Relaxed structures: F-43m InP(100) on I4/m Ga2Te5(121)

8 cells of InP(100) on 2 of Ga2Te5(121), with [001] along [11-3]; the film is strained by +0.7% and −0.6% in the plane and −0.1% along its normal. The learned potential PET-MAD placed the film on the substrate, for up to three pairs of terminations. DFT then relaxed up to 6 Å on each side of the interface, with the rest of the substrate held and the rest of the film rigid, and the same atoms of each slab alone.

The interface (28 Ga, 64 In, 64 P and 70 Te atoms), relaxed in r2SCAN+rVV10:
226
Lattice="-5.329 10.4716 0 -7.9221 -10.4716 0 0 0 57.6" pbc="T T F"
Te -10.436 -4.457 6.92
Te -3.811 -4.457 6.92
Te -10.438 0.033 7.349
Te -3.813 0.033 7.349
Te -6.548 -7.051 7.484
Te -5.251 3.421 7.484
Ga -8.055 -5.007 7.629
Ga -6.758 5.465 7.629
Te -7.57 1.814 7.672
Te -0.945 1.814 7.672
Te -6.985 -2.65 8.009
Te -5.689 7.822 8.009
Ga -9.644 -2.304 8.164
Ga -3.019 -2.304 8.164
Ga -11.157 0.232 9.82
Ga -4.531 0.232 9.82
Te -7.208 0.561 10.14
Te -0.582 0.561 10.14
Te -8.649 -5.486 10.578
Te -7.353 4.985 10.578
Te -6.143 -3.668 10.737
Te -4.846 6.803 10.737
Te -10.28 -2.064 10.78
Te -3.654 -2.064 10.78
Te -10.415 2.398 11.165
Te -3.79 2.398 11.165
Ga -7.682 -7.737 11.486
Ga -6.386 2.735 11.486
Ga -9.459 -5.269 13.074
Ga -8.162 5.203 13.074
Te -5.444 -4.958 13.376
Te -4.148 5.513 13.376
Te -12.196 -0.514 13.74
Te -5.571 -0.514 13.74
Te -9.698 1.201 13.869
Te -3.073 1.201 13.869
Te -8.497 -7.556 13.998
Te -7.2 2.916 13.998
Te -8.624 -3.112 14.361
Te -7.327 7.36 14.361
Ga -11.235 -2.801 14.663
Ga -4.609 -2.801 14.663
Ga -13.011 -0.333 16.252
Ga -6.386 -0.333 16.252
Te -8.997 -0.023 16.553
Te -2.371 -0.023 16.553
Te -9.123 4.421 16.917
Te -2.498 4.421 16.917
Te -7.922 -4.335 17.046
Te -6.626 6.136 17.046
Te -5.424 -2.62 17.175
Te -4.128 7.852 17.175
Te -6.847 -8.648 17.538
Te -5.551 1.824 17.538
Ga -8.162 2.135 17.84
Ga -1.536 2.135 17.84
Ga -4.609 -5.869 19.429
Ga -3.313 4.602 19.429
Te -7.221 -5.559 19.731
Te -5.924 4.913 19.731
Te -7.347 -1.115 20.094
Te -6.051 9.357 20.094
Te -11.475 0.6 20.223
Te -4.849 0.6 20.223
Te -8.977 2.316 20.352
Te -2.351 2.316 20.352
Te -10.4 -3.712 20.716
Te -3.774 -3.712 20.716
Ga -6.386 -3.401 21.018
Ga -5.089 7.07 21.018
Ga -8.293 -0.909 22.54
Ga -1.455 -0.939 22.693
Te -4.11 -0.715 22.874
Te -10.843 -0.467 22.961
Te -9.775 -4.954 23.236
Te -4.243 3.641 23.225
Te -5.569 -6.485 23.318
Te -8.342 5.499 23.268
Te -7.365 -3.187 23.444
Te -5.812 7.184 23.506
Te -7.335 1.252 23.751
Te -0.726 0.962 24.326
Ga -3.277 1.38 24.252
Ga -9.94 1.716 24.272
Ga -5.048 3.833 25.714
Ga -5.91 -5.978 25.942
Te -7.59 4.228 25.996
Te -8.533 -5.946 26.076
Te -7.133 0.087 26.36
Te -5.728 -3.363 26.638
Te -9.864 -1.57 26.612
Te -4.461 1.45 26.67
Te -10.507 2.08 26.831
Te -7.184 7.16 26.994
Te -3.698 5.599 27.053
Ga -8.271 -3.51 27.491
Te -1.822 -0.561 27.987
In -7.73 2.231 28.385
In -9.677 -6.299 28.708
In -11.984 -0.839 28.76
Ga -5.606 5.911 28.771
In -4.005 -3.62 28.868
P -7.532 -0.104 29.558
P -8.63 -4.214 29.733
P -4.72 -5.805 29.758
P -11.382 1.34 29.804
P -2.246 2.032 29.789
P -6.188 3.877 29.772
P -3.294 -1.404 29.898
P -4.739 7.603 30.089
In -5.559 -0.564 31.131
In -6.558 -4.798 31.22
In -9.445 0.479 31.21
In -4.104 3.085 31.199
In -8.066 -8.637 31.264
In -10.537 -3.487 31.335
In -8.138 4.398 31.378
In -6.733 8.368 31.483
P -6.008 -2.698 32.631
P -3.415 5.028 32.74
P -7.364 -6.678 32.761
P -10.003 -1.471 32.764
P -0.735 -0.101 32.826
P -4.743 1.189 32.768
P -8.719 2.381 32.79
P -7.409 6.349 32.82
In -9.347 -6.05 34.224
In -4.053 -3.432 34.224
In -8.032 -2.123 34.224
In -12.011 -0.814 34.224
In -2.739 0.495 34.224
In -6.718 1.804 34.224
In -10.697 3.113 34.224
In -5.403 5.731 34.224
P -4.711 -5.396 35.706
P -8.69 -4.087 35.706
P -3.396 -1.469 35.706
P -7.375 -0.16 35.706
P -11.354 1.149 35.706
P -2.082 2.458 35.706
P -6.061 3.767 35.706
P -4.746 7.694 35.706
In -8.014 -8.668 37.165
In -6.7 -4.741 37.165
In -10.679 -3.432 37.165
In -5.386 -0.814 37.165
In -9.364 0.495 37.165
In -4.071 3.113 37.165
In -8.05 4.422 37.165
In -6.736 8.349 37.165
P -7.357 -6.705 38.647
P -6.043 -2.778 38.647
P -10.022 -1.469 38.647
P -0.75 -0.16 38.647
P -4.729 1.149 38.647
P -8.707 2.458 38.647
P -3.414 5.076 38.647
P -7.393 6.385 38.647
In -9.347 -6.05 40.106
In -4.053 -3.432 40.106
In -8.032 -2.123 40.106
In -12.011 -0.814 40.106
In -2.739 0.495 40.106
In -6.718 1.804 40.106
In -10.697 3.113 40.106
In -5.403 5.731 40.106
P -4.711 -5.396 41.587
P -8.69 -4.087 41.587
P -3.396 -1.469 41.587
P -7.375 -0.16 41.587
P -11.354 1.149 41.587
P -2.082 2.458 41.587
P -6.061 3.767 41.587
P -4.746 7.694 41.587
In -8.014 -8.668 43.046
In -6.7 -4.741 43.046
In -10.679 -3.432 43.046
In -5.386 -0.814 43.046
In -9.364 0.495 43.046
In -4.071 3.113 43.046
In -8.05 4.422 43.046
In -6.736 8.349 43.046
P -7.357 -6.705 44.528
P -6.043 -2.778 44.528
P -10.022 -1.469 44.528
P -0.75 -0.16 44.528
P -4.729 1.149 44.528
P -8.707 2.458 44.528
P -3.414 5.076 44.528
P -7.393 6.385 44.528
In -9.347 -6.05 45.987
In -4.053 -3.432 45.987
In -8.032 -2.123 45.987
In -12.011 -0.814 45.987
In -2.739 0.495 45.987
In -6.718 1.804 45.987
In -10.697 3.113 45.987
In -5.403 5.731 45.987
P -4.708 -5.402 47.46
P -8.687 -4.081 47.461
P -3.394 -1.463 47.461
P -7.372 -0.166 47.46
P -11.352 1.155 47.461
P -2.079 2.451 47.46
P -6.058 3.773 47.461
P -4.744 7.687 47.46
In -8.012 -8.665 48.938
In -6.696 -4.739 48.932
In -10.677 -3.429 48.938
In -5.383 -0.811 48.938
In -9.36 0.497 48.932
In -4.067 3.114 48.932
In -8.048 4.425 48.938
In -6.731 8.35 48.932
P -7.623 -6.609 50.497
P -5.758 -2.869 50.496
P -10.287 -1.373 50.497
P -0.465 -0.251 50.496
P -4.994 1.245 50.497
P -8.422 2.366 50.496
P -3.129 4.984 50.496
P -7.658 6.48 50.497
In -8.025 -2.132 50.702
In -2.732 0.486 50.702
In -10.689 3.104 50.702
In -5.396 5.722 50.702

The strained slab of F-43m InP(100) alone (64 In and 64 P atoms), relaxed in r2SCAN+rVV10:
128
Lattice="-5.329 10.4716 0 -7.9221 -10.4716 0 0 0 34.56" pbc="T T F"
In -9.354 -6.041 6.626
In -4.061 -3.423 6.624
In -12.019 -0.805 6.625
In -6.725 1.812 6.626
P -4.812 -5.675 6.887
P -8.604 -3.789 6.889
P -3.311 -1.172 6.887
P -7.476 -0.439 6.889
P -11.269 1.446 6.888
P -2.183 2.179 6.888
P -5.975 4.064 6.889
P -4.848 7.415 6.888
In -8.023 -8.66 8.443
In -6.707 -4.733 8.438
In -10.688 -3.424 8.443
In -5.393 -0.806 8.443
In -9.373 0.503 8.438
In -4.079 3.121 8.438
In -8.059 4.43 8.443
In -6.744 8.357 8.438
P -7.369 -6.694 9.937
P -6.047 -2.772 9.937
P -10.034 -1.458 9.937
P -0.754 -0.154 9.937
P -4.74 1.16 9.937
P -8.711 2.463 9.937
P -3.418 5.082 9.937
P -7.405 6.395 9.937
In -9.355 -6.042 11.394
In -4.061 -3.424 11.394
In -8.04 -2.115 11.394
In -12.019 -0.806 11.394
In -2.747 0.503 11.394
In -6.726 1.812 11.394
In -10.705 3.121 11.394
In -5.411 5.739 11.394
P -4.719 -5.387 12.875
P -8.698 -4.078 12.875
P -3.404 -1.461 12.875
P -7.383 -0.152 12.875
P -11.362 1.157 12.875
P -2.09 2.466 12.875
P -6.069 3.775 12.875
P -4.754 7.702 12.875
In -8.022 -8.659 14.334
In -6.708 -4.733 14.334
In -10.687 -3.424 14.334
In -5.394 -0.806 14.334
In -9.372 0.503 14.334
In -4.079 3.121 14.334
In -8.058 4.43 14.334
In -6.744 8.357 14.334
P -7.365 -6.696 15.816
P -6.051 -2.77 15.816
P -10.03 -1.461 15.816
P -0.758 -0.152 15.816
P -4.737 1.157 15.816
P -8.715 2.466 15.816
P -3.422 5.084 15.816
P -7.401 6.393 15.816
In -9.355 -6.042 17.275
In -4.061 -3.424 17.275
In -8.04 -2.115 17.275
In -12.019 -0.806 17.275
In -2.747 0.503 17.275
In -6.726 1.812 17.275
In -10.705 3.121 17.275
In -5.411 5.739 17.275
P -4.719 -5.387 18.757
P -8.698 -4.078 18.757
P -3.404 -1.461 18.757
P -7.383 -0.152 18.757
P -11.362 1.157 18.757
P -2.09 2.466 18.757
P -6.069 3.775 18.757
P -4.754 7.702 18.757
In -8.022 -8.659 20.216
In -6.708 -4.733 20.216
In -10.687 -3.424 20.216
In -5.394 -0.806 20.216
In -9.372 0.503 20.216
In -4.079 3.121 20.216
In -8.058 4.43 20.216
In -6.744 8.357 20.216
P -7.365 -6.696 21.698
P -6.051 -2.77 21.698
P -10.03 -1.461 21.698
P -0.758 -0.152 21.698
P -4.737 1.157 21.698
P -8.715 2.466 21.698
P -3.422 5.084 21.698
P -7.401 6.393 21.698
In -9.355 -6.042 23.157
In -4.061 -3.424 23.157
In -8.04 -2.115 23.157
In -12.019 -0.806 23.157
In -2.747 0.503 23.157
In -6.726 1.812 23.157
In -10.705 3.121 23.157
In -5.411 5.739 23.157
P -4.716 -5.394 24.63
P -8.695 -4.073 24.631
P -3.402 -1.455 24.631
P -7.38 -0.158 24.63
P -11.36 1.163 24.631
P -2.087 2.46 24.63
P -6.066 3.781 24.631
P -4.752 7.695 24.63
In -8.02 -8.656 26.107
In -6.704 -4.731 26.102
In -10.685 -3.421 26.107
In -5.391 -0.803 26.107
In -9.368 0.505 26.102
In -4.075 3.123 26.102
In -8.056 4.433 26.107
In -6.739 8.358 26.102
P -7.631 -6.601 27.667
P -5.766 -2.861 27.665
P -10.295 -1.365 27.667
P -0.473 -0.243 27.665
P -5.002 1.253 27.667
P -8.431 2.375 27.665
P -3.137 4.993 27.665
P -7.666 6.489 27.667
In -8.033 -2.123 27.871
In -2.74 0.494 27.871
In -10.697 3.112 27.871
In -5.404 5.73 27.871

The interface (28 Ga, 64 In, 64 P and 70 Te atoms), relaxed in r2SCAN+rVV10:
226
Lattice="-5.329 10.4716 0 -7.9221 -10.4716 0 0 0 60.48" pbc="T T F"
Te -10.436 -4.457 7.604
Te -3.811 -4.457 7.604
Te -10.438 0.033 8.033
Te -3.813 0.033 8.033
Te -6.548 -7.051 8.168
Te -5.251 3.421 8.168
Ga -8.055 -5.007 8.313
Ga -6.758 5.465 8.313
Te -7.57 1.814 8.356
Te -0.945 1.814 8.356
Te -6.985 -2.65 8.693
Te -5.689 7.822 8.693
Ga -9.644 -2.304 8.848
Ga -3.019 -2.304 8.848
Ga -11.157 0.232 10.503
Ga -4.531 0.232 10.503
Te -7.208 0.561 10.824
Te -0.582 0.561 10.824
Te -8.649 -5.486 11.261
Te -7.353 4.985 11.261
Te -6.143 -3.668 11.421
Te -4.846 6.803 11.421
Te -10.28 -2.064 11.464
Te -3.654 -2.064 11.464
Te -10.415 2.398 11.849
Te -3.79 2.398 11.849
Ga -7.682 -7.737 12.169
Ga -6.386 2.735 12.169
Ga -9.459 -5.269 13.758
Ga -8.162 5.203 13.758
Te -5.444 -4.958 14.06
Te -4.148 5.513 14.06
Te -12.196 -0.514 14.424
Te -5.571 -0.514 14.424
Te -9.698 1.201 14.552
Te -3.073 1.201 14.552
Te -8.497 -7.556 14.681
Te -7.2 2.916 14.681
Te -8.624 -3.112 15.045
Te -7.327 7.36 15.045
Ga -11.235 -2.801 15.347
Ga -4.609 -2.801 15.347
Ga -13.011 -0.333 16.935
Ga -6.386 -0.333 16.935
Te -8.997 -0.023 17.237
Te -2.371 -0.023 17.237
Te -9.123 4.421 17.601
Te -2.498 4.421 17.601
Te -7.922 -4.335 17.73
Te -6.626 6.136 17.73
Te -5.424 -2.62 17.859
Te -4.128 7.852 17.859
Te -6.847 -8.648 18.222
Te -5.551 1.824 18.222
Ga -8.162 2.135 18.524
Ga -1.536 2.135 18.524
Ga -4.609 -5.869 20.113
Ga -3.313 4.602 20.113
Te -7.221 -5.559 20.415
Te -5.924 4.913 20.415
Te -7.347 -1.115 20.778
Te -6.051 9.357 20.778
Te -11.475 0.6 20.907
Te -4.849 0.6 20.907
Te -8.977 2.316 21.036
Te -2.351 2.316 21.036
Te -10.4 -3.712 21.4
Te -3.774 -3.712 21.4
Ga -6.386 -3.401 21.701
Ga -5.089 7.07 21.701
Ga -1.501 -0.864 23.3
Ga -8.129 -0.815 23.287
Te -10.748 -0.576 23.645
Te -4.113 -0.644 23.653
Te -5.496 -6.566 23.928
Te -9.795 -4.882 23.987
Te -4.31 3.759 23.964
Te -8.248 5.611 24.133
Te -7.306 -3.188 24.179
Te -5.824 7.322 24.245
Te -8.588 -9.106 24.368
Te -7.232 1.347 24.361
Ga -9.759 1.623 24.701
Ga -3.206 1.515 24.878
Ga -6.261 -6.382 26.418
Ga -4.984 3.902 26.509
Te -8.85 -6.478 26.803
Te -7.556 4.459 26.785
Te -5.562 -3.908 27.194
Te -10.499 1.826 27.328
Te -12.798 0.233 27.423
Te -3.913 1.717 27.498
Te -3.882 6.068 27.626
Te -2.576 -1.808 27.794
Te -9.101 -1.47 27.766
Te -6.62 0.111 27.901
Ga -6.393 6.502 28.227
Ga -7.706 -3.424 28.796
P -8.56 -5.611 29.137
P -4.079 -3.228 29.148
P -7.068 2.274 29.128
P -12.424 -1.363 29.307
In -3.012 5.202 30.251
In -10.179 -1.251 30.444
In -6.604 -6.695 30.545
In -9.229 2.666 30.541
In -6.146 -2.437 30.584
In -7.325 6.274 30.605
In -5.354 1.58 30.792
In -0.508 -0.19 30.974
P -10.586 -3.334 31.921
P -3.964 3.379 31.883
P -7.996 -8.434 31.99
P -9.421 0.579 32.019
P -6.545 -4.59 32.071
P -5.384 -0.582 32.088
P -8.055 4.397 32.099
P -6.857 8.322 32.149
In -4.653 -5.282 33.547
In -8.607 -4.005 33.455
In -7.433 -0.029 33.516
In -11.384 1.262 33.51
In -2.079 2.592 33.477
In -5.993 3.889 33.487
In -4.69 7.772 33.466
In -3.436 -1.342 33.562
P -9.331 -5.938 34.987
P -4.038 -3.32 34.987
P -8.017 -2.011 34.987
P -11.995 -0.702 34.987
P -2.723 0.607 34.987
P -6.702 1.916 34.987
P -10.681 3.225 34.987
P -5.388 5.843 34.987
In -7.341 -6.592 36.446
In -6.027 -2.665 36.446
In -10.006 -1.356 36.446
In -0.734 -0.047 36.446
In -4.713 1.262 36.446
In -8.692 2.571 36.446
In -3.398 5.189 36.446
In -7.377 6.498 36.446
P -7.999 -8.556 37.928
P -6.684 -4.629 37.928
P -10.663 -3.32 37.928
P -5.37 -0.702 37.928
P -9.349 0.607 37.928
P -4.056 3.225 37.928
P -8.034 4.534 37.928
P -6.72 8.461 37.928
In -4.695 -5.283 39.387
In -8.674 -3.974 39.387
In -3.38 -1.356 39.387
In -7.359 -0.047 39.387
In -11.338 1.262 39.387
In -2.066 2.571 39.387
In -6.045 3.88 39.387
In -4.731 7.807 39.387
P -9.331 -5.938 40.869
P -4.038 -3.32 40.869
P -8.017 -2.011 40.869
P -11.995 -0.702 40.869
P -2.723 0.607 40.869
P -6.702 1.916 40.869
P -10.681 3.225 40.869
P -5.388 5.843 40.869
In -7.341 -6.592 42.328
In -6.027 -2.665 42.328
In -10.006 -1.356 42.328
In -0.734 -0.047 42.328
In -4.713 1.262 42.328
In -8.692 2.571 42.328
In -3.398 5.189 42.328
In -7.377 6.498 42.328
P -7.999 -8.556 43.809
P -6.684 -4.629 43.809
P -10.663 -3.32 43.809
P -5.37 -0.702 43.809
P -9.349 0.607 43.809
P -4.056 3.225 43.809
P -8.034 4.534 43.809
P -6.72 8.461 43.809
In -4.695 -5.283 45.268
In -8.674 -3.974 45.268
In -3.38 -1.356 45.268
In -7.359 -0.047 45.268
In -11.338 1.262 45.268
In -2.066 2.571 45.268
In -6.045 3.88 45.268
In -4.731 7.807 45.268
P -9.331 -5.938 46.75
P -4.038 -3.32 46.75
P -8.017 -2.011 46.75
P -11.995 -0.702 46.75
P -2.723 0.607 46.75
P -6.702 1.916 46.75
P -10.681 3.225 46.75
P -5.388 5.843 46.75
In -7.361 -6.58 48.211
In -6.005 -2.667 48.208
In -10.026 -1.345 48.211
In -0.712 -0.049 48.208
In -4.732 1.273 48.211
In -8.669 2.569 48.208
In -3.376 5.187 48.208
In -7.397 6.509 48.211
P -7.992 -8.556 49.717
P -6.68 -4.622 49.71
P -10.656 -3.32 49.717
P -5.363 -0.702 49.717
P -9.345 0.614 49.71
P -4.051 3.232 49.71
P -8.027 4.534 49.717
P -6.716 8.467 49.71
In -4.835 -5.72 51.103
In -8.516 -3.521 51.112
In -3.222 -0.903 51.112
In -7.5 -0.484 51.103
In -11.18 1.715 51.112
In -2.206 2.134 51.103
In -5.887 4.333 51.112
In -4.871 7.37 51.103
P -8.04 -1.985 52.935
P -2.746 0.633 52.935
P -10.704 3.251 52.935
P -5.411 5.869 52.935

The strained slab of F-43m InP(100) alone (64 In and 64 P atoms), relaxed in r2SCAN+rVV10:
128
Lattice="-5.329 10.4716 0 -7.9221 -10.4716 0 0 0 38.4" pbc="T T F"
P -4.2 -3.482 7.127
P -7.053 1.942 7.115
P -11.988 0.191 7.42
P -7.733 -5.389 8.374
In -6.352 -7.71 8.45
In -8.834 2.709 8.69
In -5.595 -2.652 8.935
In -5.485 1.589 8.889
In -7.962 6.573 8.927
In -10.418 -0.902 9.044
In -0.412 -0.166 9.206
In -10.165 -5.537 9.285
P -6.838 -4.506 10.23
P -10.674 -3.187 10.246
P -3.957 3.257 10.242
P -5.342 -0.551 10.348
P -8.024 4.52 10.378
P -6.769 8.36 10.364
P -7.962 -8.505 10.455
P -9.246 0.772 10.465
In -4.75 -5.284 11.765
In -8.729 -3.859 11.844
In -3.386 -1.295 11.841
In -5.986 3.938 11.795
In -4.725 7.81 11.836
In -7.329 -0.037 11.861
In -11.302 1.278 11.885
In -2.057 2.581 11.86
P -9.334 -5.9 13.323
P -4.041 -3.282 13.323
P -8.02 -1.973 13.323
P -11.998 -0.664 13.323
P -2.726 0.645 13.323
P -6.705 1.953 13.323
P -10.684 3.262 13.323
P -5.391 5.88 13.323
In -7.344 -6.554 14.782
In -6.03 -2.628 14.782
In -10.009 -1.319 14.782
In -0.737 -0.01 14.782
In -4.716 1.299 14.782
In -8.695 2.608 14.782
In -3.401 5.226 14.782
In -7.38 6.535 14.782
P -8.002 -8.518 16.264
P -6.687 -4.591 16.264
P -10.666 -3.282 16.264
P -5.373 -0.664 16.264
P -9.352 0.645 16.264
P -4.059 3.262 16.264
P -8.037 4.571 16.264
P -6.723 8.498 16.264
In -4.698 -5.245 17.723
In -8.677 -3.937 17.723
In -3.383 -1.319 17.723
In -7.362 -0.01 17.723
In -11.341 1.299 17.723
In -2.069 2.608 17.723
In -6.048 3.917 17.723
In -4.734 7.844 17.723
P -9.334 -5.9 19.205
P -4.041 -3.282 19.205
P -8.02 -1.973 19.205
P -11.998 -0.664 19.205
P -2.726 0.645 19.205
P -6.705 1.953 19.205
P -10.684 3.262 19.205
P -5.391 5.88 19.205
In -7.344 -6.554 20.664
In -6.03 -2.628 20.664
In -10.009 -1.319 20.664
In -0.737 -0.01 20.664
In -4.716 1.299 20.664
In -8.695 2.608 20.664
In -3.401 5.226 20.664
In -7.38 6.535 20.664
P -8.002 -8.518 22.146
P -6.687 -4.591 22.146
P -10.666 -3.282 22.146
P -5.373 -0.664 22.146
P -9.352 0.645 22.146
P -4.059 3.262 22.146
P -8.037 4.571 22.146
P -6.723 8.498 22.146
In -4.698 -5.245 23.605
In -8.677 -3.937 23.605
In -3.383 -1.319 23.605
In -7.362 -0.01 23.605
In -11.341 1.299 23.605
In -2.069 2.608 23.605
In -6.048 3.917 23.605
In -4.734 7.844 23.605
P -9.334 -5.9 25.087
P -4.041 -3.282 25.087
P -8.02 -1.973 25.087
P -11.998 -0.664 25.087
P -2.726 0.645 25.087
P -6.705 1.953 25.087
P -10.684 3.262 25.087
P -5.391 5.88 25.087
In -7.364 -6.543 26.547
In -6.008 -2.629 26.544
In -10.029 -1.307 26.547
In -0.715 -0.012 26.544
In -4.735 1.311 26.547
In -8.672 2.606 26.544
In -3.379 5.224 26.544
In -7.4 6.546 26.547
P -6.683 -4.585 28.047
P -9.348 0.651 28.047
P -4.054 3.269 28.047
P -6.719 8.505 28.047
P -7.995 -8.518 28.053
P -10.659 -3.283 28.053
P -5.366 -0.665 28.053
P -8.03 4.571 28.053
In -4.838 -5.683 29.439
In -8.519 -3.484 29.448
In -3.225 -0.866 29.448
In -7.503 -0.447 29.439
In -11.183 1.752 29.448
In -2.209 2.171 29.439
In -5.89 4.37 29.448
In -4.874 7.407 29.439
P -8.043 -1.947 31.271
P -2.749 0.671 31.271
P -10.707 3.289 31.271
P -5.414 5.906 31.271
